Relaxed structures from a DFT study of Mo(cyclo[C(CHCH3)CHCHCHCHCH])(PhEt) adsorbed on Mo(110) precovered with 4.6 CN per nm²

They can include metastable forms and reference structures, such as a clean host or a free molecule. Learned potentials proposed many of the starting structures, and made any amorphous part.

A slab (C24H19Mo101N8), relaxed in rev-vdW-DF2 with the first 50 atoms held:
152
Lattice="13.6343 0 0 -4.5448 12.8545 0 0 0 27.5" pbc="T T F"
Mo 0 0 6
Mo 2.727 0 6
Mo 5.454 0 6
Mo 8.181 0 6
Mo 10.907 0 6
Mo -0.909 2.571 6
Mo 1.818 2.571 6
Mo 4.545 2.571 6
Mo 7.272 2.571 6
Mo 9.998 2.571 6
Mo -1.818 5.142 6
Mo 0.909 5.142 6
Mo 3.636 5.142 6
Mo 6.363 5.142 6
Mo 9.089 5.142 6
Mo -2.727 7.713 6
Mo 0 7.713 6
Mo 2.727 7.713 6
Mo 5.454 7.713 6
Mo 8.181 7.713 6
Mo -3.636 10.284 6
Mo -0.909 10.284 6
Mo 1.818 10.284 6
Mo 4.545 10.284 6
Mo 7.272 10.284 6
Mo 0.909 1.286 8.226
Mo 3.636 1.286 8.226
Mo 6.363 1.286 8.226
Mo 9.089 1.286 8.226
Mo 11.816 1.286 8.226
Mo 0 3.856 8.226
Mo 2.727 3.856 8.226
Mo 5.454 3.856 8.226
Mo 8.181 3.856 8.226
Mo 10.907 3.856 8.226
Mo -0.909 6.427 8.226
Mo 1.818 6.427 8.226
Mo 4.545 6.427 8.226
Mo 7.272 6.427 8.226
Mo 9.999 6.427 8.226
Mo -1.818 8.998 8.226
Mo 0.909 8.998 8.226
Mo 3.636 8.998 8.226
Mo 6.363 8.998 8.226
Mo 9.089 8.998 8.226
Mo -2.727 11.569 8.226
Mo 0 11.569 8.226
Mo 2.727 11.569 8.226
Mo 5.454 11.569 8.226
Mo 8.181 11.569 8.226
Mo 2.74 0.036 10.429
Mo 10.903 0.027 10.428
Mo -0.916 2.593 10.418
Mo 1.794 2.561 10.436
Mo 4.556 2.585 10.402
Mo 7.252 2.579 10.448
Mo 0.934 5.143 10.44
Mo 6.372 5.14 10.408
Mo 11.815 5.122 10.376
Mo -0.019 7.683 10.429
Mo 8.174 7.708 10.421
Mo -3.625 10.301 10.382
Mo 4.521 10.26 10.445
Mo 3.608 12.838 10.434
Mo 9.992 2.58 10.485
Mo 3.66 5.147 10.462
Mo 9.107 5.135 10.482
Mo -2.732 7.73 10.494
Mo 2.725 7.682 10.475
Mo 5.485 7.71 10.471
Mo 1.823 10.291 10.467
Mo 7.262 10.307 10.549
Mo 0.908 12.839 10.511
Mo 9.078 12.852 10.511
Mo -0.897 10.28 10.567
Mo 3.579 1.39 12.533
Mo -0.921 6.381 12.543
Mo 8.936 1.273 12.595
Mo -0.054 3.812 12.609
Mo 5.561 3.849 12.634
Mo 2.737 3.858 12.604
Mo 7.281 6.347 12.584
Mo 1.794 6.395 12.649
Mo 10.044 6.412 12.603
Mo 3.69 8.958 12.575
Mo 9.13 9.08 12.567
Mo -2.765 11.576 12.596
Mo 5.379 11.634 12.612
Mo 6.333 1.321 12.7
Mo 11.793 1.321 12.657
Mo 0.833 1.385 12.668
Mo 10.941 3.921 12.687
Mo 0.962 8.994 12.702
Mo 8.147 11.585 12.744
Mo 8.239 3.783 12.76
Mo 4.602 6.304 12.773
Mo -1.817 8.974 12.833
Mo 6.371 8.951 12.805
Mo 2.687 11.515 12.757
Mo -0.01 11.645 12.793
N 2.135 0.494 14.039
N 8.811 7.303 14.013
C -0.546 7.948 14.023
C 7.769 8.045 13.966
C 5.075 9.883 14.041
N 6.77 12.475 13.991
C -1.366 12.613 13.984
C 3.252 5.554 14.095
N 0.515 7.238 14.066
C -3.123 9.95 14.068
C 1.256 10.352 14.146
N 4.068 10.644 14.149
N 9.481 10.702 14.134
C 10.356 0.522 14.166
N 2.353 4.812 14.537
C 6.651 3.924 14.603
C 6.096 5.327 14.614
H 7.014 5.966 14.605
N 1.394 11.485 14.633
Mo 10.133 2.483 14.709
C 5.715 2.796 14.671
C -0.787 4.311 14.727
C -0.253 2.975 14.839
H 4.679 2.997 14.98
C 6.218 1.487 15.057
C 11.397 4.415 15.122
H -0.141 5.128 15.075
H 10.984 5.434 15.079
H 5.504 0.677 15.213
C 8.034 3.721 15.166
H 0.758 2.881 15.255
H 12.685 0.949 15.4
C 12.375 1.997 15.364
H 8.443 4.653 15.57
C 7.433 1.39 15.746
C 5.421 5.727 15.934
H 5.067 6.767 15.909
C 8.256 2.519 15.972
H 7.669 0.442 16.237
H 4.564 5.082 16.165
C 11.06 3.742 16.389
C 11.587 2.441 16.492
H 6.153 5.628 16.758
H 8.724 2.596 16.957
H 9.587 5.101 17.183
H 11.382 1.796 17.35
C 10.442 4.496 17.531
H -1.786 6.168 17.46
C 11.472 5.431 18.186
H 10.056 3.788 18.284
H -1.302 4.861 18.566
H 11.021 5.98 19.024

A slab (C24H19Mo101N8), relaxed in rev-vdW-DF2 with the first 50 atoms held:
152
Lattice="13.6343 0 0 -4.5448 12.8545 0 0 0 27.5" pbc="T T F"
Mo 0 0 6
Mo 2.727 0 6
Mo 5.454 0 6
Mo 8.181 0 6
Mo 10.907 0 6
Mo -0.909 2.571 6
Mo 1.818 2.571 6
Mo 4.545 2.571 6
Mo 7.272 2.571 6
Mo 9.998 2.571 6
Mo -1.818 5.142 6
Mo 0.909 5.142 6
Mo 3.636 5.142 6
Mo 6.363 5.142 6
Mo 9.089 5.142 6
Mo -2.727 7.713 6
Mo 0 7.713 6
Mo 2.727 7.713 6
Mo 5.454 7.713 6
Mo 8.181 7.713 6
Mo -3.636 10.284 6
Mo -0.909 10.284 6
Mo 1.818 10.284 6
Mo 4.545 10.284 6
Mo 7.272 10.284 6
Mo 0.909 1.286 8.226
Mo 3.636 1.286 8.226
Mo 6.363 1.286 8.226
Mo 9.089 1.286 8.226
Mo 11.816 1.286 8.226
Mo 0 3.856 8.226
Mo 2.727 3.856 8.226
Mo 5.454 3.856 8.226
Mo 8.181 3.856 8.226
Mo 10.907 3.856 8.226
Mo -0.909 6.427 8.226
Mo 1.818 6.427 8.226
Mo 4.545 6.427 8.226
Mo 7.272 6.427 8.226
Mo 9.999 6.427 8.226
Mo -1.818 8.998 8.226
Mo 0.909 8.998 8.226
Mo 3.636 8.998 8.226
Mo 6.363 8.998 8.226
Mo 9.089 8.998 8.226
Mo -2.727 11.569 8.226
Mo 0 11.569 8.226
Mo 2.727 11.569 8.226
Mo 5.454 11.569 8.226
Mo 8.181 11.569 8.226
Mo 2.734 0.036 10.416
Mo 10.901 0.033 10.437
Mo 1.774 2.58 10.446
Mo 4.579 2.567 10.374
Mo 7.262 2.572 10.441
Mo 12.701 2.605 10.432
Mo -1.8 5.106 10.413
Mo 6.38 5.129 10.387
Mo 3.655 5.161 10.448
Mo -0.01 7.683 10.43
Mo 8.171 7.707 10.422
Mo -3.625 10.296 10.38
Mo 4.524 10.265 10.445
Mo 3.609 12.836 10.436
Mo 9.985 2.584 10.491
Mo 0.927 5.139 10.463
Mo 9.103 5.138 10.486
Mo -2.726 7.722 10.501
Mo 2.705 7.701 10.452
Mo 5.461 7.7 10.506
Mo 1.825 10.29 10.462
Mo 0.904 12.836 10.504
Mo 9.071 12.852 10.52
Mo -0.901 10.277 10.551
Mo 7.26 10.305 10.554
Mo 3.589 1.353 12.519
Mo 2.859 3.789 12.491
Mo 8.926 1.263 12.599
Mo 5.582 3.875 12.607
Mo -0.899 6.415 12.559
Mo 7.268 6.354 12.582
Mo 10.03 6.417 12.609
Mo 3.677 8.936 12.58
Mo 9.139 9.077 12.565
Mo -2.755 11.57 12.594
Mo 5.388 11.639 12.618
Mo 6.325 1.319 12.703
Mo 0.808 1.386 12.674
Mo 11.783 1.361 12.664
Mo 10.899 3.94 12.722
Mo 4.599 6.328 12.667
Mo 0.955 9.018 12.695
Mo 2.674 11.512 12.734
Mo -0.041 11.652 12.736
Mo 8.217 3.79 12.761
Mo 1.895 6.418 12.764
Mo -1.81 8.965 12.789
Mo 6.368 8.971 12.81
Mo 8.16 11.601 12.759
Mo -0.011 3.86 12.861
C 2.124 0.496 13.955
C 1.518 4.569 13.969
C 0.551 7.305 14.015
N 8.797 7.304 14.014
C 7.755 8.047 13.963
C 5.051 9.889 14.03
N 6.78 12.506 13.997
N -0.543 7.964 14.087
C -3.106 9.94 14.057
C 1.221 10.397 14.129
N 4.039 10.649 14.129
N 9.491 10.687 14.13
N -1.391 12.596 14.065
C 10.354 0.538 14.176
N 2.625 4.963 14.413
C 5.997 5.321 14.545
C 6.538 3.916 14.619
H 6.923 5.955 14.585
N 1.345 11.535 14.604
Mo 10.024 2.483 14.732
C 5.571 2.823 14.676
H 4.53 3.068 14.919
C -1.024 4.419 14.946
C 6.008 1.496 15.04
C -0.465 3.127 15.131
H 10.688 5.472 15.124
H 5.268 0.71 15.187
C 7.909 3.673 15.183
C 11.14 4.473 15.208
H -0.454 5.294 15.28
C 12.177 2.095 15.538
H 12.531 1.061 15.571
C 7.264 1.314 15.623
H 0.525 3.023 15.582
H 8.311 4.58 15.642
H 4.811 6.83 15.612
C 5.181 5.802 15.751
C 8.12 2.418 15.909
H 4.311 5.161 15.932
H 7.497 0.33 16.039
C 10.758 3.799 16.469
C 11.32 2.519 16.624
H 5.826 5.797 16.649
H 8.539 2.432 16.92
H 9.275 5.197 17.184
H 11.085 1.88 17.481
C 10.072 4.545 17.578
H -2.086 6.154 17.667
H 9.598 3.835 18.277
C 11.083 5.418 18.339
H 11.884 4.802 18.773
H 10.587 5.967 19.152

A slab (C24H19Mo101N8), relaxed in rev-vdW-DF2 with the first 50 atoms held:
152
Lattice="13.6343 0 0 -4.5448 12.8545 0 0 0 27.5" pbc="T T F"
Mo 0 0 6
Mo 2.727 0 6
Mo 5.454 0 6
Mo 8.181 0 6
Mo 10.907 0 6
Mo -0.909 2.571 6
Mo 1.818 2.571 6
Mo 4.545 2.571 6
Mo 7.272 2.571 6
Mo 9.998 2.571 6
Mo -1.818 5.142 6
Mo 0.909 5.142 6
Mo 3.636 5.142 6
Mo 6.363 5.142 6
Mo 9.089 5.142 6
Mo -2.727 7.713 6
Mo 0 7.713 6
Mo 2.727 7.713 6
Mo 5.454 7.713 6
Mo 8.181 7.713 6
Mo -3.636 10.284 6
Mo -0.909 10.284 6
Mo 1.818 10.284 6
Mo 4.545 10.284 6
Mo 7.272 10.284 6
Mo 0.909 1.286 8.226
Mo 3.636 1.286 8.226
Mo 6.363 1.286 8.226
Mo 9.089 1.286 8.226
Mo 11.816 1.286 8.226
Mo 0 3.856 8.226
Mo 2.727 3.856 8.226
Mo 5.454 3.856 8.226
Mo 8.181 3.856 8.226
Mo 10.907 3.856 8.226
Mo -0.909 6.427 8.226
Mo 1.818 6.427 8.226
Mo 4.545 6.427 8.226
Mo 7.272 6.427 8.226
Mo 9.999 6.427 8.226
Mo -1.818 8.998 8.226
Mo 0.909 8.998 8.226
Mo 3.636 8.998 8.226
Mo 6.363 8.998 8.226
Mo 9.089 8.998 8.226
Mo -2.727 11.569 8.226
Mo 0 11.569 8.226
Mo 2.727 11.569 8.226
Mo 5.454 11.569 8.226
Mo 8.181 11.569 8.226
Mo 2.75 0.025 10.438
Mo 10.904 0.036 10.43
Mo -0.911 2.597 10.419
Mo 1.8 2.556 10.437
Mo 4.562 2.582 10.4
Mo 7.259 2.582 10.446
Mo 0.932 5.142 10.438
Mo 6.369 5.14 10.408
Mo 11.812 5.125 10.381
Mo -0.022 7.675 10.425
Mo 8.155 7.717 10.425
Mo -3.63 10.302 10.386
Mo 1.822 10.279 10.423
Mo 4.524 10.266 10.437
Mo 3.63 12.848 10.416
Mo 13.626 -0.001 10.514
Mo 9.998 2.584 10.487
Mo 3.657 5.143 10.47
Mo 9.103 5.143 10.484
Mo 2.725 7.682 10.479
Mo 5.461 7.718 10.48
Mo 10.892 7.733 10.498
Mo 0.912 12.837 10.498
Mo -0.899 10.276 10.572
Mo 7.245 10.319 10.554
Mo 3.593 1.361 12.532
Mo -0.94 6.378 12.549
Mo 8.947 1.249 12.591
Mo -0.047 3.809 12.611
Mo 2.739 3.837 12.598
Mo 5.568 3.84 12.638
Mo 7.266 6.344 12.584
Mo 10.023 6.421 12.609
Mo 3.638 8.98 12.62
Mo 9.084 9.077 12.559
Mo 2.689 11.543 12.626
Mo -2.74 11.573 12.606
Mo 6.341 1.318 12.688
Mo 0.86 1.369 12.665
Mo 11.81 1.353 12.662
Mo 10.938 3.933 12.682
Mo 1.773 6.372 12.65
Mo 0.975 8.992 12.682
Mo 5.348 11.567 12.715
Mo 8.151 11.604 12.735
Mo 8.239 3.789 12.759
Mo 4.577 6.283 12.771
Mo 6.289 8.931 12.779
Mo -1.828 8.973 12.82
Mo 0.056 11.623 12.828
N 2.167 0.471 14.043
N 8.764 7.325 14.004
C -0.543 7.969 14.008
C 7.716 8.065 13.954
C -3.146 9.94 14.047
N 6.808 12.518 13.969
C -1.323 12.592 13.999
C 3.228 5.526 14.085
N 0.517 7.257 14.054
C 4.894 10.161 14.114
C 1.474 10.313 14.111
N 9.463 10.701 14.116
C 10.365 0.53 14.164
N 2.316 4.799 14.526
C 6.649 3.909 14.607
C 6.077 5.305 14.617
H 6.987 5.958 14.607
N 4.718 8.999 14.555
N 1.696 11.436 14.607
Mo 10.13 2.495 14.705
C 5.729 2.767 14.669
C -0.803 4.343 14.73
C -0.261 3.015 14.845
C 6.256 1.462 15.044
H 4.693 2.951 14.987
C 11.379 4.435 15.121
H -0.165 5.168 15.073
H 10.957 5.45 15.08
H 5.556 0.64 15.198
C 8.036 3.724 15.168
H 0.752 2.925 15.256
H 12.694 0.98 15.392
C 12.372 2.025 15.357
H 8.434 4.662 15.569
C 7.47 1.385 15.742
C 5.385 5.704 15.927
H 5.016 6.739 15.89
C 8.267 2.529 15.982
H 7.718 0.44 16.232
H 4.54 5.041 16.157
C 11.05 3.758 16.389
C 11.582 2.46 16.488
H 6.114 5.622 16.756
H 8.727 2.612 16.969
H 9.574 5.109 17.194
H 11.386 1.812 17.347
C 10.433 4.507 17.536
H -1.806 6.188 17.462
C 11.463 5.445 18.186
H 10.055 3.796 18.289
H -1.305 4.878 18.555
H 11.015 5.986 19.031

A slab (C24H19Mo101N8), relaxed in rev-vdW-DF2 with the first 50 atoms held:
152
Lattice="13.6343 0 0 -4.5448 12.8545 0 0 0 27.5" pbc="T T F"
Mo 0 0 6
Mo 2.727 0 6
Mo 5.454 0 6
Mo 8.181 0 6
Mo 10.907 0 6
Mo -0.909 2.571 6
Mo 1.818 2.571 6
Mo 4.545 2.571 6
Mo 7.272 2.571 6
Mo 9.998 2.571 6
Mo -1.818 5.142 6
Mo 0.909 5.142 6
Mo 3.636 5.142 6
Mo 6.363 5.142 6
Mo 9.089 5.142 6
Mo -2.727 7.713 6
Mo 0 7.713 6
Mo 2.727 7.713 6
Mo 5.454 7.713 6
Mo 8.181 7.713 6
Mo -3.636 10.284 6
Mo -0.909 10.284 6
Mo 1.818 10.284 6
Mo 4.545 10.284 6
Mo 7.272 10.284 6
Mo 0.909 1.286 8.226
Mo 3.636 1.286 8.226
Mo 6.363 1.286 8.226
Mo 9.089 1.286 8.226
Mo 11.816 1.286 8.226
Mo 0 3.856 8.226
Mo 2.727 3.856 8.226
Mo 5.454 3.856 8.226
Mo 8.181 3.856 8.226
Mo 10.907 3.856 8.226
Mo -0.909 6.427 8.226
Mo 1.818 6.427 8.226
Mo 4.545 6.427 8.226
Mo 7.272 6.427 8.226
Mo 9.999 6.427 8.226
Mo -1.818 8.998 8.226
Mo 0.909 8.998 8.226
Mo 3.636 8.998 8.226
Mo 6.363 8.998 8.226
Mo 9.089 8.998 8.226
Mo -2.727 11.569 8.226
Mo 0 11.569 8.226
Mo 2.727 11.569 8.226
Mo 5.454 11.569 8.226
Mo 8.181 11.569 8.226
Mo 2.745 0.033 10.432
Mo 10.929 0.044 10.401
Mo -0.906 2.607 10.418
Mo 1.802 2.56 10.441
Mo 4.56 2.574 10.395
Mo 7.251 2.573 10.443
Mo 0.931 5.146 10.437
Mo 6.362 5.134 10.411
Mo 11.807 5.128 10.382
Mo -0.033 7.68 10.406
Mo 8.153 7.707 10.43
Mo -3.636 10.297 10.389
Mo 3.629 12.85 10.42
Mo 9.996 2.592 10.474
Mo 3.656 5.14 10.47
Mo 9.098 5.137 10.486
Mo 2.737 7.68 10.494
Mo 5.479 7.707 10.478
Mo 10.88 7.736 10.503
Mo 1.833 10.297 10.459
Mo 4.523 10.262 10.483
Mo 0.92 12.823 10.523
Mo 9.089 12.851 10.51
Mo -0.913 10.29 10.563
Mo 7.25 10.31 10.558
Mo 3.607 1.356 12.533
Mo 0.859 8.904 12.54
Mo 8.972 1.302 12.576
Mo 11.814 1.357 12.637
Mo -0.046 3.81 12.613
Mo 2.742 3.84 12.604
Mo 7.256 6.338 12.59
Mo -0.952 6.376 12.551
Mo 10.015 6.423 12.615
Mo 9.074 9.085 12.58
Mo -2.769 11.56 12.602
Mo 5.455 11.703 12.59
Mo 6.365 1.284 12.693
Mo 0.864 1.369 12.66
Mo 5.551 3.812 12.651
Mo 10.927 3.933 12.686
Mo 1.75 6.356 12.653
Mo 3.597 8.842 12.689
Mo 2.802 11.555 12.733
Mo 8.169 11.608 12.748
Mo 8.222 3.782 12.756
Mo 4.589 6.267 12.787
Mo -1.854 8.979 12.838
Mo 6.29 8.977 12.843
Mo 0.017 11.576 12.806
N 2.171 0.467 14.023
N 8.747 7.313 14.015
C -0.547 7.982 14.019
C 7.696 8.051 13.973
C 2.232 9.687 13.983
N 6.831 12.537 13.997
C -1.322 12.58 13.978
C 3.221 5.545 14.095
N 0.5 7.258 14.082
C -3.156 9.943 14.082
C 5.068 10.066 14.064
N 1.301 10.553 14.079
C 10.422 0.585 14.174
N 9.462 10.707 14.16
N 4.339 11.053 14.344
N 2.292 4.825 14.515
C 6.635 3.839 14.607
C 6.04 5.229 14.635
H 6.939 5.896 14.622
Mo 10.14 2.512 14.722
C 5.741 2.666 14.654
C -0.837 4.412 14.725
C -0.276 3.096 14.864
C 6.313 1.365 15.039
H 4.709 2.82 15
C 11.344 4.487 15.109
H -0.213 5.25 15.058
H 10.908 5.496 15.058
H 5.613 0.544 15.221
C 8.018 3.69 15.173
H 0.743 3.032 15.266
H 12.718 1.057 15.447
C 12.384 2.098 15.406
H 8.396 4.638 15.568
C 7.506 1.345 15.784
C 8.269 2.51 16.001
C 5.351 5.585 15.958
H 4.985 6.621 15.959
H 4.497 4.926 16.164
H 7.774 0.426 16.313
C 11.017 3.824 16.385
C 11.581 2.54 16.518
H 6.077 5.47 16.785
H 8.749 2.612 16.977
H 9.511 5.165 17.149
H 11.378 1.903 17.384
H -1.89 6.287 17.416
C 10.377 4.585 17.511
C 11.382 5.554 18.153
H 10.003 3.883 18.276
H -1.38 5.011 18.545
H 10.916 6.107 18.98
